Relaxed structures: P42/mnm IrO2(100) on Pm-3m ScF3(110)

3 cells of IrO2(100) on 2 of ScF3(110), with [01-1] along [1-10]; the film is strained by +4.2% and +4.1% in the plane and −5.9% along its normal. The learned potential PET-MAD placed the film on the substrate, for up to three pairs of terminations. DFT then relaxed up to 6 Å on each side of the interface, with the rest of the substrate held and the rest of the film rigid, and the same atoms of each slab alone.

The interface (42 F, 18 Ir, 36 O and 14 Sc atoms), relaxed in r2SCAN+rVV10:
110
Lattice="0 5.7015 0 -8.0631 0 0 0 0 46.08" pbc="T T F"
F -4.032 0.717 6.737
F 0 0.717 6.737
Sc -8.058 0.013 8.425
Sc -4.026 0.013 8.425
F -6.043 5.467 8.455
F -2.011 5.467 8.455
F -4.032 4.084 9.656
F -0.001 4.084 9.656
F -8.062 1.382 9.83
F -4.03 1.382 9.83
Sc -8.06 2.854 11.216
F -6.045 2.851 11.242
Sc -4.029 2.854 11.216
F -2.013 2.851 11.242
F -4.032 1.425 12.633
F 0 1.425 12.633
F -4.032 4.276 12.633
F 0 4.276 12.633
F -6.047 0 14.058
Sc -4.032 0 14.058
F -2.016 0 14.058
Sc 0 0 14.058
F -4.032 1.425 15.484
F 0 1.425 15.484
F -4.032 4.276 15.484
F 0 4.276 15.484
F -6.047 2.851 16.909
Sc -4.032 2.851 16.909
F -2.016 2.851 16.909
Sc 0 2.851 16.909
F -4.032 1.425 18.334
F 0 1.425 18.334
F -4.032 4.276 18.334
F 0 4.276 18.334
F -6.047 0 19.76
Sc -4.032 0 19.76
F -2.016 0 19.76
Sc 0 0 19.76
F -4.032 1.425 21.185
F 0 1.425 21.185
F -4.032 4.276 21.185
F 0 4.276 21.185
F -2.01 2.873 22.353
Sc -3.998 2.85 22.577
Sc -0.035 2.851 22.623
F -6.044 2.833 22.775
F -3.615 1.364 23.863
F -0.332 4.334 23.947
F -0.28 1.485 24.131
F -3.769 4.187 24.073
F -6.092 5.679 24.691
Sc -4.172 0.042 25.235
Sc -8.001 5.672 25.425
F -2.047 5.636 26.134
F -4.636 1.75 26.333
F -7.478 3.973 26.463
O -7.363 1.063 26.978
O -1.935 2.974 27.024
O -4.621 4.841 26.966
Ir -0.175 2.702 27.842
Ir -2.797 4.54 27.841
Ir -5.521 0.769 27.858
O -3.668 0.527 28.635
O -6.369 2.44 28.63
O -0.975 4.337 28.667
O -0.989 1.471 29.1
O -3.663 3.387 29.115
O -6.369 5.286 29.124
Ir -2.825 1.73 29.922
Ir -5.517 3.635 29.917
Ir -0.132 5.537 29.935
O -4.657 1.998 30.744
O -1.97 0.097 30.753
O -7.34 3.896 30.755
O -7.345 1.049 31.211
O -1.97 2.943 31.212
O -4.658 4.847 31.208
Ir -5.51 0.786 32.034
Ir -0.137 2.686 32.038
Ir -2.825 4.586 32.035
O -3.676 0.528 32.854
O -6.364 2.429 32.854
O -0.988 4.329 32.854
O -0.989 1.479 33.322
O -3.677 3.38 33.322
O -6.365 5.28 33.322
Ir -2.826 1.736 34.141
Ir -5.514 3.637 34.141
Ir -0.138 5.537 34.141
O -1.965 0.103 34.993
O -4.653 2.003 34.993
O -7.341 3.904 34.993
O -7.337 1.061 35.399
O -1.961 2.961 35.399
O -4.649 4.862 35.399
Ir -5.518 0.783 36.255
Ir -0.142 2.683 36.255
Ir -2.83 4.584 36.255
O -3.724 0.467 37.161
O -6.412 2.368 37.161
O -1.037 4.268 37.161
O -0.989 1.489 37.528
O -3.676 3.389 37.528
O -6.364 5.29 37.528
Ir -2.856 1.697 38.342
Ir -5.543 3.597 38.342
Ir -0.168 5.498 38.342
O -1.836 0.287 39.292
O -4.524 2.187 39.292
O -7.212 4.088 39.292

The strained slab of P42/mnm IrO2(100) alone (18 Ir and 36 O atoms), relaxed in r2SCAN+rVV10:
54
Lattice="0 5.7015 0 -8.0631 0 0 0 0 25.6" pbc="T T F"
O -7.263 1.155 6.659
O -1.888 3.055 6.659
O -4.576 4.956 6.659
Ir -5.531 0.751 7.557
Ir -0.155 2.652 7.557
Ir -2.843 4.552 7.557
O -3.666 0.537 8.35
O -6.354 2.437 8.35
O -0.979 4.338 8.35
O -1.025 1.42 8.754
O -3.713 3.32 8.753
O -6.401 5.221 8.753
Ir -2.828 1.726 9.641
Ir -5.515 3.626 9.641
Ir -0.14 5.527 9.641
O -1.963 0.102 10.481
O -4.651 2.002 10.481
O -7.338 3.903 10.481
O -7.335 1.056 10.909
O -1.96 2.957 10.909
O -4.647 4.857 10.909
Ir -5.509 0.787 11.751
Ir -0.133 2.687 11.751
Ir -2.821 4.588 11.751
O -3.674 0.529 12.57
O -6.361 2.43 12.57
O -0.986 4.33 12.57
O -0.987 1.481 13.038
O -3.675 3.381 13.038
O -6.362 5.282 13.038
Ir -2.824 1.737 13.857
Ir -5.511 3.638 13.857
Ir -0.136 5.538 13.857
O -1.963 0.104 14.709
O -4.651 2.005 14.709
O -7.338 3.905 14.709
O -7.334 1.062 15.115
O -1.959 2.963 15.115
O -4.646 4.863 15.115
Ir -5.515 0.784 15.971
Ir -0.14 2.685 15.971
Ir -2.828 4.585 15.971
O -3.722 0.468 16.877
O -6.41 2.369 16.877
O -1.034 4.269 16.877
O -0.986 1.49 17.243
O -3.674 3.391 17.243
O -6.362 5.291 17.243
Ir -2.853 1.698 18.058
Ir -5.541 3.599 18.058
Ir -0.166 5.499 18.058
O -1.834 0.288 19.008
O -4.522 2.189 19.008
O -7.21 4.089 19.008
